Relaxed structures from a DFT study of interstitial H in amorphous Ga-Zn oxide (Ga:Zn = 2:1)

They can include metastable forms and reference structures, such as a clean host or a free molecule. Learned potentials proposed many of the starting structures, and made any amorphous part.

A periodic cell (Ga48HO96Zn24, charge +1), relaxed in r2SCAN:
169
Lattice="12.835 0 0 0 12.835 0 0 0 12.835" pbc="T T T"
O 1.164 12.812 0.021
Ga 9.138 8.04 0.074
Zn 5.642 12.154 0.052
O 1.386 9.972 0.248
Ga 10.934 3.168 0.273
O 6.711 2.648 0.428
O 9.222 3.558 0.404
O 3.728 8.289 0.435
O 11.582 12.124 0.545
O 9.069 0.376 0.561
Ga 1.916 1.443 0.739
O 2.996 5.443 0.682
O 9.348 9.855 0.656
O 10.834 7.236 0.842
O 5.644 5.96 0.868
Ga 3.207 9.972 0.932
O 0.68 7.01 0.984
Ga 0.229 11.153 1.135
O 3.653 1.783 1.152
Ga 7.76 1.405 1.375
Ga 4.086 6.846 1.51
O 8.52 7.003 1.527
O 6.39 0.168 1.62
O 11.992 9.76 1.902
Zn 10.656 0.376 1.996
O 11.171 2.479 1.991
Zn 1.608 5.573 1.973
Ga 6.87 6.599 2.072
Ga 0.005 8.162 2.234
Ga 10.209 10.017 2.297
H 5.811 0.518 2.358
O 1.108 1.67 2.449
Ga 10.109 6.896 2.603
O 5.53 7.804 2.585
O 0.055 4.764 2.67
O 3.464 10.51 2.698
O 0.956 11.609 2.807
O 8.212 2.264 2.893
Ga 12.716 2.99 2.903
O 5.055 3.893 2.886
O 9.809 11.669 2.948
Zn 3.799 2.397 2.992
Zn 9.697 3.428 3.123
O 3.153 6.333 3.117
O 1.471 8.578 3.282
Zn 6.832 3.544 3.398
O 9.55 8.655 3.361
O 10.238 5.254 3.55
O 7.302 5.487 3.491
O 11.805 7.278 3.459
O 4.913 0.921 3.605
Zn 4.519 11.868 3.591
Ga 0.518 0.324 3.678
Ga 1.916 10.275 3.75
O 11.541 0.584 3.904
Ga 4.095 4.964 3.994
Ga 5.626 8.962 3.976
O 6.095 10.742 3.997
O 2.8 3.608 4.179
Ga 12.128 5.672 4.307
Zn 2.048 7.271 4.57
Ga 10.096 12.032 4.739
O 12.667 3.039 4.76
O 7.047 8.077 4.913
Ga 8.698 8.949 4.964
O 1 5.635 5.14
Ga 6.781 6.211 5.09
O 6.753 2.786 5.243
O 9.758 3.114 5.19
O 4.265 8.946 5.194
O 1.309 0.525 5.288
Ga 5.542 1.382 5.285
Ga 1.406 3.804 5.33
O 4.992 5.862 5.35
O 8.61 10.777 5.322
Zn 9.654 5.017 5.543
O 1.955 10.487 5.522
Zn 11.297 1.865 5.587
Ga 6.873 11.303 5.589
O 4.055 12.15 5.575
O 11.394 11.29 5.787
O 9.457 0.605 5.858
Ga 8.337 2.132 5.911
O 6.719 0.225 6.1
O 11.316 5.77 6.06
Ga 2.887 0.583 6.24
Ga 3.869 10.439 6.242
O 4.138 1.955 6.346
O 7.969 5.543 6.312
Zn 4.385 7.451 6.447
O 9.55 8.405 6.447
O 2.462 7.316 6.461
Zn 0.164 12.212 6.523
O 12.568 8.524 6.658
Zn 11.022 9.673 6.75
Zn 1.448 9.209 6.99
O 5.833 10.613 7.05
O 1.896 3.87 7.092
O 11.92 0.948 7.261
Ga 1.935 5.746 7.337
Ga 11.972 6.943 7.316
Zn 10.044 12.759 7.584
O 8.168 2.912 7.699
Zn 8.998 7.305 7.835
O 2.081 0.43 7.894
Zn 4.758 2.941 7.935
Ga 7.468 4.669 7.901
O 3.083 10.051 7.858
O 5.494 7.51 7.988
Zn 6.026 12.413 8.005
O 0.519 11.021 8.071
O 5.673 4.594 8.291
O 0.475 6.218 8.383
Zn 1.873 2.444 8.521
Zn 5.873 9.314 8.548
O 10.423 10.955 8.488
O 10.802 7.554 8.614
O 7.991 12.54 8.606
Ga 2.32 11.559 8.694
O 6.025 1.486 8.78
O 3.001 5.974 8.848
O 8.206 6.016 8.918
Ga 11.857 1.402 9.048
Ga 7.938 1.593 9.04
Ga 4.819 6.109 8.985
O 10.034 1.264 9.17
O 4.29 12.19 9.267
O 3.534 2.481 9.434
Ga 12.073 11.051 9.381
Ga 8.816 11.138 9.508
O 0.197 2.695 9.579
O 7.676 9.715 9.562
Ga 4.575 1.075 9.928
Ga 1.415 6.506 10.013
O 12.318 12.721 10.185
Ga 11.3 7.963 10.297
O 2.055 11.008 10.448
O 5.128 9.429 10.473
O 12.275 9.614 10.55
Zn 8.124 6.654 10.702
O 2.152 8.086 10.662
O 8.148 2.04 10.825
O 4.921 6.446 10.796
Zn 3.993 11.021 10.831
O 1.595 4.875 10.891
O 12.573 6.874 11.024
O 9.588 11.787 11.065
Zn 9.723 0.935 11.157
Ga 0.301 3.553 11.198
O 9.774 7.654 11.208
Ga 6.82 9.505 11.243
Ga 1.224 9.562 11.226
Zn 3.986 8.047 11.338
O 7.32 4.969 11.401
O 5.056 0.822 11.668
O 11.464 1.863 11.873
O 4.553 3.792 11.881
Ga 12.395 0.245 12.002
Ga 7.921 3.391 12.015
Ga 5.651 5.319 12.013
O 7.387 7.978 12.037
Ga 2.804 4.304 12.148
O 7.093 11.062 12.204
O 1.57 2.874 12.449
O 12.006 4.49 12.389
Ga 12.177 6.359 12.748
O 4.079 11.144 12.729
Ga 8.828 11.456 12.712
Ga 4.986 2.24 12.803

A periodic cell (Ga48HO96Zn24, charge +1), relaxed in HSE06:
169
Lattice="12.835 0 0 0 12.835 0 0 0 12.835" pbc="T T T"
Zn 5.637 12.152 0.044
O 1.166 12.832 0.016
Ga 9.137 8.046 0.073
O 1.384 9.987 0.237
Ga 10.938 3.169 0.264
O 6.719 2.628 0.415
O 9.239 3.596 0.385
O 3.725 8.293 0.443
O 11.594 12.129 0.546
O 9.053 0.36 0.592
Ga 1.916 1.455 0.738
O 2.993 5.456 0.683
O 9.349 9.858 0.658
O 10.819 7.218 0.837
O 5.644 5.97 0.866
Ga 3.203 9.978 0.921
O 0.659 7.005 0.986
O 3.648 1.803 1.147
Ga 0.221 11.146 1.136
Ga 7.742 1.388 1.387
Ga 4.088 6.851 1.511
O 8.513 7.028 1.535
O 6.362 0.172 1.626
O 11.984 9.75 1.887
Zn 10.655 0.368 1.999
O 11.179 2.492 1.983
Zn 1.605 5.586 1.976
Ga 6.869 6.601 2.069
Ga 12.832 8.161 2.232
Ga 10.207 10.012 2.298
H 5.788 0.512 2.365
O 1.107 1.668 2.447
Ga 10.102 6.897 2.598
O 5.535 7.803 2.586
O 0.061 4.757 2.679
O 3.44 10.525 2.682
O 0.932 11.602 2.809
O 8.211 2.279 2.874
Ga 12.719 2.986 2.906
O 5.056 3.894 2.888
Zn 3.805 2.4 2.994
O 9.824 11.658 2.962
Zn 9.707 3.429 3.108
O 3.163 6.333 3.117
O 1.456 8.574 3.281
Zn 6.83 3.545 3.404
O 11.795 7.279 3.448
O 9.556 8.656 3.367
O 10.236 5.261 3.548
O 7.301 5.488 3.482
O 4.903 0.914 3.613
Zn 4.519 11.854 3.599
Ga 0.516 0.324 3.674
Ga 1.906 10.27 3.735
O 11.544 0.591 3.899
Ga 4.101 4.965 3.99
Ga 5.637 8.948 3.981
O 6.091 10.728 4
O 2.811 3.617 4.192
Ga 12.122 5.682 4.297
Zn 2.048 7.266 4.566
Ga 10.077 12.028 4.748
O 12.693 3.022 4.758
O 7.06 8.067 4.906
Ga 8.702 8.949 4.965
O 0.985 5.643 5.121
Ga 6.794 6.206 5.083
O 6.761 2.758 5.236
O 9.765 3.112 5.184
O 4.286 8.937 5.201
O 1.315 0.489 5.28
Ga 5.543 1.367 5.287
Ga 1.407 3.828 5.323
O 5.009 5.858 5.338
O 8.595 10.773 5.313
Zn 9.666 5.012 5.543
O 1.973 10.453 5.504
Zn 11.305 1.866 5.579
Ga 6.859 11.287 5.594
O 4.049 12.134 5.577
O 11.375 11.303 5.799
O 9.444 0.606 5.857
Ga 8.348 2.143 5.911
O 6.699 0.202 6.103
O 11.321 5.779 6.057
Ga 2.889 0.572 6.233
Ga 3.867 10.427 6.238
O 4.142 1.939 6.346
O 7.972 5.532 6.305
Zn 4.393 7.434 6.442
O 2.47 7.293 6.458
O 9.544 8.418 6.454
Zn 0.146 12.23 6.534
O 12.565 8.524 6.683
Zn 11.025 9.675 6.75
Zn 1.45 9.208 6.98
O 1.894 3.885 7.085
O 5.833 10.602 7.054
O 11.915 0.965 7.268
Ga 11.981 6.936 7.321
Ga 1.948 5.746 7.358
Zn 10.042 12.773 7.587
O 8.163 2.914 7.697
Zn 9.013 7.307 7.845
O 2.085 0.428 7.885
Zn 4.768 2.933 7.939
Ga 7.47 4.674 7.898
O 3.073 10.062 7.85
O 5.488 7.504 7.995
Zn 6.027 12.413 8.004
O 0.51 11.036 8.073
O 5.677 4.597 8.285
O 0.486 6.223 8.389
Zn 1.875 2.447 8.515
O 10.421 10.97 8.504
O 10.812 7.534 8.621
Zn 5.88 9.304 8.553
O 7.995 12.554 8.613
Ga 2.312 11.562 8.685
O 6.027 1.489 8.791
O 3.008 5.98 8.86
O 8.208 6.012 8.915
Ga 7.932 1.602 9.042
Ga 4.825 6.104 8.992
Ga 11.856 1.409 9.056
O 10.038 1.28 9.164
O 4.293 12.196 9.265
O 3.536 2.472 9.427
Ga 12.071 11.058 9.384
Ga 8.815 11.153 9.513
O 0.199 2.695 9.59
O 7.676 9.734 9.57
Ga 4.576 1.072 9.929
Ga 1.42 6.512 10.021
O 12.306 12.725 10.192
Ga 11.304 7.961 10.298
O 2.05 11.006 10.434
O 5.135 9.422 10.478
O 12.278 9.612 10.538
Zn 8.147 6.63 10.712
O 2.149 8.09 10.671
O 8.159 2.052 10.818
O 4.924 6.439 10.799
Zn 3.988 11.011 10.813
O 1.607 4.884 10.896
O 12.575 6.876 11.028
Zn 9.726 0.94 11.141
O 9.57 11.799 11.075
Ga 0.316 3.57 11.194
O 9.786 7.65 11.214
Ga 6.823 9.506 11.244
Ga 1.222 9.567 11.219
Zn 3.988 8.04 11.344
O 7.317 4.961 11.411
O 5.048 0.828 11.668
O 11.449 1.852 11.88
O 4.55 3.797 11.896
Ga 12.399 0.251 12.006
Ga 7.929 3.388 12.021
Ga 5.652 5.319 12.017
O 7.404 7.982 12.025
Ga 2.805 4.311 12.16
O 7.092 11.053 12.217
O 12.01 4.488 12.377
O 1.568 2.889 12.453
Ga 12.166 6.356 12.744
O 4.082 11.133 12.712
Ga 8.82 11.457 12.718
Ga 4.987 2.243 12.802

A periodic cell (Ga48HO96Zn24, charge -1), relaxed in r2SCAN:
169
Lattice="12.835 0 0 0 12.835 0 0 0 12.835" pbc="T T T"
Ga 9.146 7.985 0.12
Ga 10.873 3.194 0.239
O 9.233 3.811 0.301
O 1.357 9.966 0.266
O 3.678 8.273 0.45
O 6.694 2.496 0.457
O 11.554 12.113 0.502
Ga 1.851 1.462 0.735
O 2.995 5.433 0.658
O 9.36 9.819 0.699
O 8.894 0.277 0.754
O 5.652 6.014 0.839
O 10.835 7.203 0.875
Ga 3.168 9.966 0.947
O 0.706 7.066 0.994
O 3.579 1.798 1.13
Ga 0.221 11.194 1.137
O 5.989 0.078 1.49
Ga 4.073 6.84 1.519
Ga 7.452 1.145 1.621
O 8.52 7.057 1.63
Zn 10.59 0.405 1.896
Zn 1.596 5.547 1.94
O 12.045 9.755 1.92
O 11.04 2.446 1.966
Ga 6.847 6.635 2.105
Ga 0.09 8.19 2.315
Ga 10.267 9.977 2.324
O 0.965 1.733 2.376
O 0.007 4.784 2.57
O 5.472 7.815 2.623
Ga 10.17 6.905 2.664
O 3.465 10.64 2.658
O 0.984 11.779 2.748
O 8.069 2.362 2.837
Ga 12.587 3.03 2.842
Zn 3.804 2.484 2.939
O 4.989 4.053 2.862
Zn 4.83 12.106 2.889
O 10.095 11.668 2.952
Zn 9.562 3.479 3.075
O 3.066 6.394 3.092
H 7.796 0.067 3.421
Zn 6.72 3.603 3.434
O 1.501 8.757 3.381
O 10.224 5.247 3.54
O 7.255 5.541 3.546
O 11.916 7.199 3.493
O 9.64 8.652 3.455
O 4.724 1.021 3.701
O 6.086 10.79 3.744
Ga 0.605 0.433 3.752
Ga 1.958 10.502 3.789
Ga 3.994 5.043 4.02
Ga 5.557 9.061 3.975
O 11.639 0.627 4.085
O 2.732 3.674 4.086
Ga 12.191 5.53 4.362
Ga 7.299 11.928 4.537
Zn 1.947 7.294 4.555
O 12.472 3.292 4.694
Ga 10.247 12.118 4.732
O 6.986 8.153 4.892
Ga 8.625 9.039 4.982
O 1.549 1.289 5.103
Ga 6.692 6.295 5.122
O 8.676 10.873 5.132
O 9.638 3.172 5.167
O 1.065 5.566 5.205
O 4.212 9.117 5.222
Ga 5.434 1.41 5.309
O 6.649 2.847 5.276
Ga 1.43 3.341 5.309
O 4.892 5.965 5.364
O 1.388 11.041 5.421
Zn 9.578 5.082 5.497
Zn 11.214 1.978 5.604
O 4.033 12.171 5.656
O 9.448 0.67 5.831
O 6.758 0.256 5.917
Ga 8.245 2.136 5.873
O 11.26 5.802 6.046
O 11.21 11.424 6.108
Ga 2.864 0.58 6.225
O 7.904 5.611 6.331
O 4.096 1.982 6.437
O 2.335 7.425 6.434
Ga 4.231 10.557 6.431
Zn 4.234 7.57 6.473
O 9.386 8.515 6.527
O 12.467 8.585 6.587
Zn 0.159 12.187 6.595
Zn 1.337 9.383 6.783
Zn 10.911 9.686 6.896
O 1.765 3.757 7.055
Ga 1.772 5.694 7.103
O 12.005 1.038 7.189
Ga 11.928 6.994 7.274
O 5.85 10.546 7.307
Zn 10.055 12.662 7.519
O 8.111 2.9 7.697
O 2.933 10.098 7.652
Zn 6.317 12.339 7.705
O 1.893 0.367 7.787
Ga 7.448 4.67 7.9
Zn 8.925 7.337 7.881
Zn 4.779 2.903 7.976
O 5.406 7.461 7.986
O 0.435 10.954 8.144
O 5.663 4.554 8.324
O 0.409 6.191 8.305
Zn 1.856 2.397 8.478
O 10.771 7.593 8.604
Zn 5.899 9.206 8.641
O 10.406 10.85 8.622
O 8.114 12.502 8.567
O 6.03 1.294 8.697
O 2.915 5.898 8.652
Ga 2.244 11.516 8.68
Ga 4.713 6.041 8.943
O 8.207 5.985 8.945
Ga 11.874 1.39 8.984
Ga 7.93 1.559 9.019
O 10.056 1.258 9.092
O 4.029 12.1 9.287
O 3.516 2.386 9.407
Ga 12.05 10.989 9.486
O 0.187 2.67 9.6
O 7.717 9.615 9.626
Ga 8.8 11.083 9.568
Ga 4.537 0.934 9.825
Ga 1.428 6.445 9.886
O 12.28 12.715 10.178
Ga 11.274 7.888 10.312
O 1.95 10.874 10.429
O 5.12 9.321 10.529
O 2.125 8 10.647
O 12.211 9.541 10.651
O 8.151 2.001 10.805
O 1.643 4.86 10.844
O 4.775 6.31 10.783
Zn 8.149 6.492 10.781
Zn 3.89 10.9 10.803
O 12.567 6.798 11.009
Zn 9.742 0.917 11.05
O 9.538 11.805 11.119
Ga 0.315 3.591 11.172
O 9.773 7.537 11.255
Ga 6.823 9.377 11.279
Ga 1.176 9.45 11.268
O 7.245 4.84 11.383
Zn 3.943 7.959 11.373
O 5.048 0.759 11.561
O 11.359 1.832 11.892
O 4.551 3.696 11.93
Ga 12.366 0.257 11.983
Ga 5.605 5.249 12.023
Ga 7.874 3.28 12.091
Ga 2.82 4.263 12.139
O 7.395 7.861 12.08
O 7.115 10.935 12.194
O 1.545 2.874 12.415
O 12.04 4.477 12.41
O 4.041 11.071 12.677
Zn 5.644 12.063 12.679
Ga 4.978 2.081 12.806
Ga 12.202 6.365 12.776
Ga 8.8 11.431 12.772
O 1.14 12.826 12.814

A periodic cell (Ga48HO96Zn24, charge -1), relaxed in HSE06:
169
Lattice="12.835 0 0 0 12.835 0 0 0 12.835" pbc="T T T"
Ga 9.144 7.99 0.121
Ga 10.877 3.191 0.229
O 9.241 3.804 0.273
O 1.353 9.977 0.257
O 6.694 2.485 0.433
O 3.675 8.28 0.461
O 11.569 12.117 0.498
Ga 1.853 1.477 0.731
O 2.996 5.448 0.655
O 9.361 9.822 0.701
O 8.883 0.262 0.766
O 5.652 6.024 0.84
O 10.825 7.191 0.874
Ga 3.161 9.973 0.944
O 0.687 7.066 0.997
O 3.578 1.818 1.122
Ga 0.215 11.189 1.139
O 5.989 0.082 1.503
Ga 4.078 6.849 1.522
Ga 7.447 1.15 1.61
O 8.517 7.068 1.632
Zn 10.583 0.395 1.883
Zn 1.598 5.566 1.939
O 12.041 9.749 1.913
O 11.048 2.453 1.959
Ga 6.848 6.638 2.103
Ga 0.081 8.189 2.317
Ga 10.266 9.977 2.324
O 0.964 1.739 2.37
O 0.019 4.782 2.58
O 5.48 7.815 2.627
Ga 10.168 6.902 2.659
O 3.437 10.65 2.652
O 0.964 11.784 2.745
O 8.068 2.374 2.81
Ga 12.59 3.034 2.841
Zn 3.811 2.484 2.941
O 4.994 4.05 2.868
Zn 4.826 12.101 2.901
O 10.116 11.664 2.959
Zn 9.576 3.467 3.076
O 3.076 6.393 3.093
H 7.819 0.073 3.432
Zn 6.724 3.603 3.439
O 9.647 8.65 3.449
O 1.484 8.757 3.388
O 10.224 5.248 3.538
O 7.255 5.542 3.539
O 11.911 7.194 3.487
Ga 0.605 0.443 3.746
O 4.708 1.015 3.713
O 6.093 10.78 3.731
Ga 1.936 10.505 3.78
Ga 4.003 5.043 4.017
Ga 5.574 9.055 3.98
O 11.646 0.626 4.097
O 2.745 3.679 4.098
Ga 12.193 5.535 4.358
Ga 7.302 11.916 4.528
Zn 1.95 7.287 4.552
O 12.483 3.287 4.689
Ga 10.245 12.123 4.735
O 7.004 8.145 4.884
Ga 8.639 9.033 4.978
O 1.553 1.29 5.094
Ga 6.704 6.292 5.114
O 8.679 10.864 5.114
O 9.651 3.168 5.167
O 1.06 5.561 5.206
O 4.241 9.113 5.232
Ga 5.442 1.394 5.307
O 6.665 2.816 5.268
Ga 1.433 3.355 5.306
O 4.909 5.962 5.353
O 1.364 11.036 5.409
Zn 9.592 5.077 5.496
Zn 11.23 1.974 5.606
O 4.007 12.153 5.643
O 9.436 0.67 5.83
O 6.738 0.218 5.906
Ga 8.262 2.145 5.876
O 11.267 5.807 6.044
O 11.193 11.435 6.121
Ga 2.868 0.581 6.213
O 7.907 5.599 6.324
O 4.114 1.963 6.441
O 2.343 7.41 6.426
Ga 4.229 10.555 6.433
Zn 4.242 7.56 6.47
O 9.388 8.516 6.526
O 12.464 8.585 6.609
Zn 0.151 12.19 6.599
Zn 1.329 9.398 6.775
Zn 10.91 9.691 6.9
O 1.772 3.76 7.05
Ga 1.776 5.694 7.104
O 12.001 1.043 7.202
Ga 11.933 6.99 7.278
O 5.829 10.546 7.33
Zn 10.057 12.669 7.52
O 2.924 10.107 7.644
O 8.104 2.9 7.696
Zn 6.336 12.331 7.701
O 1.898 0.367 7.774
Ga 7.447 4.673 7.898
Zn 8.941 7.331 7.882
Zn 4.79 2.892 7.981
O 5.396 7.458 7.999
O 0.43 10.966 8.148
O 5.665 4.557 8.317
O 0.416 6.193 8.304
Zn 1.859 2.394 8.473
O 10.777 7.572 8.611
O 10.405 10.848 8.638
O 8.124 12.509 8.57
O 6.033 1.284 8.708
O 2.915 5.9 8.653
Zn 5.885 9.203 8.657
Ga 2.241 11.52 8.674
Ga 4.712 6.036 8.947
O 8.208 5.98 8.941
Ga 11.873 1.393 8.993
Ga 7.926 1.56 9.018
O 10.06 1.266 9.091
O 4.01 12.106 9.298
O 3.522 2.377 9.401
Ga 12.051 10.99 9.489
O 0.188 2.666 9.611
O 7.705 9.636 9.641
Ga 8.8 11.088 9.572
Ga 4.536 0.929 9.827
Ga 1.434 6.446 9.883
O 12.267 12.714 10.184
Ga 11.275 7.883 10.314
O 1.938 10.866 10.417
O 5.115 9.32 10.544
O 12.211 9.535 10.641
O 2.118 7.998 10.655
O 8.155 2.01 10.793
O 1.648 4.868 10.846
O 4.772 6.306 10.785
Zn 8.164 6.482 10.783
Zn 3.873 10.896 10.802
Zn 9.741 0.918 11.041
O 12.565 6.798 11.012
O 9.512 11.81 11.127
Ga 0.325 3.604 11.169
O 9.781 7.533 11.262
Ga 1.169 9.45 11.264
Ga 6.816 9.383 11.287
O 7.24 4.843 11.393
Zn 3.938 7.952 11.381
O 5.041 0.763 11.563
O 11.353 1.821 11.898
O 4.546 3.708 11.937
Ga 12.375 0.262 11.983
Ga 5.603 5.255 12.027
Ga 7.874 3.28 12.08
Ga 2.819 4.276 12.146
O 7.407 7.87 12.071
O 7.1 10.928 12.219
O 1.545 2.892 12.419
O 12.041 4.474 12.403
O 4.036 11.068 12.674
Zn 5.631 12.07 12.696
O 1.144 0.012 12.808
Ga 4.973 2.091 12.796
Ga 12.193 6.364 12.773
Ga 8.782 11.426 12.776

A periodic cell (Ga48O96Zn24), relaxed in r2SCAN:
168
Lattice="12.835 0 0 0 12.835 0 0 0 12.835" pbc="T T T"
Ga 9.149 8.017 0.127
Ga 10.886 3.212 0.258
O 1.4 10.019 0.253
O 9.224 3.775 0.428
O 3.714 8.299 0.421
O 6.699 2.484 0.493
O 2.995 5.473 0.624
O 11.593 12.153 0.567
O 8.982 0.325 0.676
Ga 1.883 1.491 0.732
O 9.356 9.848 0.698
O 5.66 6.005 0.84
O 10.844 7.237 0.881
Ga 3.224 9.998 0.93
O 0.703 7.105 1.006
O 3.616 1.783 1.169
Ga 0.265 11.22 1.159
Ga 4.086 6.86 1.489
Ga 7.529 1.136 1.567
O 8.525 7.057 1.623
O 6.264 12.682 1.62
Zn 1.607 5.586 1.918
Zn 10.628 0.414 1.982
O 11.075 2.475 1.981
O 12.045 9.813 1.967
Ga 6.864 6.597 2.106
Ga 0.075 8.222 2.329
Ga 10.249 10.028 2.324
O 0.996 1.755 2.373
O 0.041 4.812 2.592
O 5.5 7.811 2.602
Ga 10.179 6.898 2.654
O 3.555 10.63 2.66
Ga 12.621 3.057 2.84
O 1.052 11.783 2.771
O 8.117 2.203 2.922
O 5.034 3.99 2.86
Zn 3.834 2.425 2.996
O 9.872 11.693 2.973
Zn 4.994 12.066 3.006
Zn 9.568 3.448 3.067
O 3.104 6.379 3.077
Zn 6.756 3.513 3.448
O 9.646 8.667 3.432
O 1.53 8.752 3.358
O 10.231 5.238 3.537
O 7.267 5.485 3.535
O 11.912 7.217 3.505
Ga 0.608 0.454 3.729
O 4.866 1.013 3.717
Ga 2.022 10.484 3.78
O 11.618 0.594 4.008
Ga 4.031 5.012 3.983
Ga 5.549 9.008 3.972
O 6.109 10.756 4.01
O 2.773 3.643 4.104
Ga 12.206 5.552 4.363
Zn 1.981 7.282 4.53
O 12.497 3.273 4.696
Ga 10.083 12.076 4.752
O 6.99 8.109 4.904
Ga 8.657 8.958 4.963
O 1.531 1.261 5.122
Ga 6.719 6.239 5.12
O 9.694 3.149 5.177
O 1.095 5.543 5.206
O 4.169 9.076 5.194
O 6.706 2.81 5.312
Ga 1.438 3.411 5.313
O 4.911 5.939 5.34
O 8.604 10.795 5.292
Ga 5.491 1.388 5.365
Zn 9.619 5.063 5.503
O 1.488 10.94 5.46
Zn 11.26 1.928 5.564
Ga 6.893 11.355 5.567
O 4.024 12.18 5.65
O 9.414 0.639 5.864
Ga 8.306 2.167 5.936
O 11.213 11.377 5.998
O 11.294 5.796 6.054
O 6.699 0.234 6.168
Ga 2.873 0.617 6.236
O 7.933 5.572 6.329
O 2.332 7.436 6.422
Zn 4.239 7.519 6.438
Ga 4.119 10.532 6.357
O 4.13 1.982 6.463
O 9.44 8.431 6.495
Zn 0.153 12.1 6.515
O 12.482 8.589 6.611
Zn 1.378 9.327 6.806
Zn 10.911 9.676 6.86
O 1.795 3.772 7.07
Ga 1.785 5.708 7.125
O 5.923 10.586 7.073
O 11.994 0.963 7.193
Ga 11.931 7 7.29
Zn 10.134 12.685 7.514
O 8.167 2.922 7.738
O 2.995 10.098 7.717
O 1.963 0.387 7.833
Ga 7.461 4.674 7.916
Zn 8.957 7.332 7.904
O 5.438 7.502 7.926
Zn 4.745 2.962 8.008
Zn 6.029 12.443 8.042
O 0.449 10.973 8.137
O 5.665 4.607 8.305
O 0.423 6.212 8.317
Zn 1.838 2.426 8.503
Zn 6.02 9.219 8.531
O 10.789 7.623 8.625
O 10.393 10.918 8.57
O 2.94 5.956 8.656
Ga 2.247 11.542 8.657
O 7.929 12.525 8.708
O 6.021 1.525 8.846
Ga 4.743 6.102 8.927
Ga 11.87 1.383 8.995
O 8.2 6.005 8.959
O 10.045 1.201 9.098
Ga 7.937 1.594 9.074
O 4.284 12.181 9.21
O 3.474 2.446 9.464
O 7.749 9.626 9.545
Ga 12.033 11.032 9.464
O 0.161 2.692 9.589
Ga 8.795 11.14 9.568
Ga 4.541 1.055 9.93
Ga 1.436 6.495 9.898
O 12.305 12.732 10.197
Ga 11.306 7.939 10.326
O 5.173 9.347 10.417
O 2.076 10.966 10.413
O 2.151 8.069 10.622
O 12.264 9.598 10.628
Zn 4.02 10.944 10.732
O 1.631 4.883 10.82
O 4.823 6.373 10.762
Zn 8.182 6.526 10.787
O 8.223 2.056 10.852
O 12.593 6.846 11.02
Zn 9.756 0.91 11.106
O 9.621 11.782 11.111
Ga 0.308 3.603 11.175
Ga 6.853 9.411 11.218
Ga 1.237 9.545 11.24
O 9.798 7.585 11.262
Zn 3.978 8.026 11.335
O 7.292 4.871 11.426
O 5.015 0.79 11.659
O 11.393 1.868 11.895
O 4.566 3.752 11.911
Ga 12.378 0.28 12.013
Ga 5.634 5.304 11.999
Ga 7.899 3.309 12.142
Ga 2.822 4.309 12.102
O 7.407 7.909 12.059
O 7.147 11.007 12.076
O 1.573 2.903 12.409
O 12.034 4.506 12.408
O 4.125 11.045 12.623
Ga 8.815 11.452 12.749
O 1.168 0.018 12.816
Ga 4.964 2.181 12.83
Ga 12.211 6.398 12.778
Zn 5.678 12.093 12.76
